Relaxed surfaces of HfO2 (Pca21)

Miller indices refer to the conventional cell with roughly a = 5.2 Å, b = 5.0 Å, c = 5.0 Å. A slab's termination, or an adsorbate's site, needn't be the most stable one. Unless it was free, the lattice is the bulk crystal's, which may come from another functional.

A (111) slab (32 Hf and 64 O atoms), relaxed in r2SCAN+rVV10 with the first 40 atoms held:
96
Lattice="7.249 0 0 0.3016 12.4193 0 0 0 26.7671" pbc="T T F"
O 6.561 3.921 11.216
O 3.087 10.13 11.216
O 1.326 1.562 11.278
O 5.101 7.772 11.278
O 3.053 4.904 11.609
O 6.828 11.114 11.609
Hf 1.259 3.656 12.031
Hf 5.034 9.866 12.031
Hf 4.762 3.73 12.134
Hf 1.288 9.94 12.134
Hf 6.866 0.689 12.223
Hf 3.392 6.898 12.223
Hf 3.12 0.763 12.326
O 5.067 1.62 12.336
Hf 6.895 6.972 12.326
O 1.593 7.829 12.336
O 5.221 5.79 12.842
O 1.747 11.999 12.842
O 2.933 2.789 12.987
O 6.708 8.998 12.987
O 0.7 5.28 13.11
O 4.475 11.49 13.11
O 0.205 2.372 13.384
O 3.981 8.581 13.384
O 5.101 3.674 14.22
O 3.087 6.032 14.158
O 1.628 9.884 14.22
O 6.862 12.242 14.158
O 3.053 0.807 14.551
O 6.828 7.016 14.551
Hf 5.034 5.768 14.973
Hf 1.56 11.977 14.973
Hf 1.288 5.842 15.076
Hf 5.063 12.051 15.076
Hf 3.392 2.801 15.165
Hf 7.168 9.01 15.165
Hf 6.895 2.875 15.268
O 1.593 3.731 15.278
Hf 3.421 9.084 15.268
O 5.369 9.941 15.278
O 0.418 9.7 7.933
O 1.406 5.681 8.33
O 2.824 1.736 8.351
O 6.43 7.419 8.361
O 5.139 11.862 8.355
O 6.594 2.783 8.531
O 3.18 9.004 8.486
Hf 1.04 7.996 8.842
O 4.882 5.513 9.015
Hf 4.688 1.501 9.144
O 1.63 11.901 9.129
Hf 1.007 1.662 9.237
Hf 6.905 4.863 9.242
Hf 3.487 10.951 9.247
Hf 4.717 7.825 9.255
Hf 6.958 10.938 9.267
Hf 2.987 4.974 9.488
O 1.419 3.676 9.923
O 5.246 9.821 9.898
O 6.476 0.694 10.046
O 2.941 6.951 10.079
O 4.142 3.143 10.214
O 0.607 9.219 10.344
O 3.696 0.207 10.493
O 0.178 6.338 10.524
O 5.179 1.704 15.822
O 1.803 7.844 15.771
O 3.251 11.107 15.938
O 0.815 1.198 16.045
O 6.606 4.842 16.006
O 4.584 7.426 16.073
O 3.85 4.655 16.284
O 0.506 10.719 16.311
O 6.931 8.248 17.07
O 5.445 11.963 17.113
O 3.067 2.274 17.218
O 1.332 5.781 17.293
O 6.879 2.75 17.433
O 3.308 9.098 17.52
Hf 1.678 7.887 17.879
Hf 1.244 1.569 18.011
Hf 5.048 1.627 18.017
Hf 5.139 7.921 18.001
Hf 6.992 4.689 18.097
Hf 3.849 11.162 18.069
Hf 3.185 4.651 18.154
Hf 7.272 10.984 18.224
O 1.934 11.958 18.195
O 3.346 6.662 18.609
O 4.902 3.704 18.704
O 6.747 0.625 18.816
O 6.147 6.346 18.762
O 5.415 9.897 18.752
O 1.469 3.702 18.889
O 1.038 9.411 18.981
O 3.877 0.458 19.107

A (111) slab (16 Hf and 32 O atoms), relaxed in r2SCAN+rVV10 with the first 21 atoms held:
48
Lattice="7.1152 0 0 3.539 6.3264 0 0 0 25.9927" pbc="T T F"
O 4.325 0.733 10.834
Hf 8.078 4.884 11.257
Hf 6.185 1.651 11.36
Hf 2.751 2.003 11.448
O 1.06 0.887 11.561
Hf 4.397 5.096 11.552
O 4.611 3.057 12.068
O 9.652 5.922 12.212
O 6.387 5.189 12.336
O 8.685 3.338 12.609
O 3.358 1.313 13.384
O 6.399 1.92 13.445
O 4.325 5.058 13.776
Hf 4.539 2.883 14.199
Hf 6.185 5.976 14.302
Hf 6.327 0.002 14.39
Hf 7.973 3.095 14.493
O 8.176 5.213 14.503
O 1.072 1.057 15.009
O 6.113 3.921 15.154
O 2.848 3.188 15.278
O 3.417 5.304 7.458
O 6.422 5.984 7.547
O 7.982 2.845 7.671
O 4.645 2.79 8.124
Hf 0.976 0.412 8.321
Hf 2.628 3.72 8.41
Hf 6.406 3.981 8.461
Hf 4.311 0.768 8.709
O 8.184 5.075 9.101
O 2.542 1.65 9.25
O 6.366 0.923 9.274
O 5.12 5.287 9.611
O 6.87 3.322 10.327
O 2.86 3.927 10.409
O 5.094 1.344 15.462
O 3.283 5.648 16.243
O 6.463 6.232 16.282
O 7.917 3.077 16.664
Hf 2.646 3.906 17.237
Hf 0.998 0.842 17.3
Hf 6.356 4.47 17.324
Hf 4.562 1.102 17.431
O 4.663 3.25 17.357
O 2.691 1.91 18.004
O 8.231 5.259 17.982
O 6.388 1.306 18.154
O 5.142 5.636 18.388
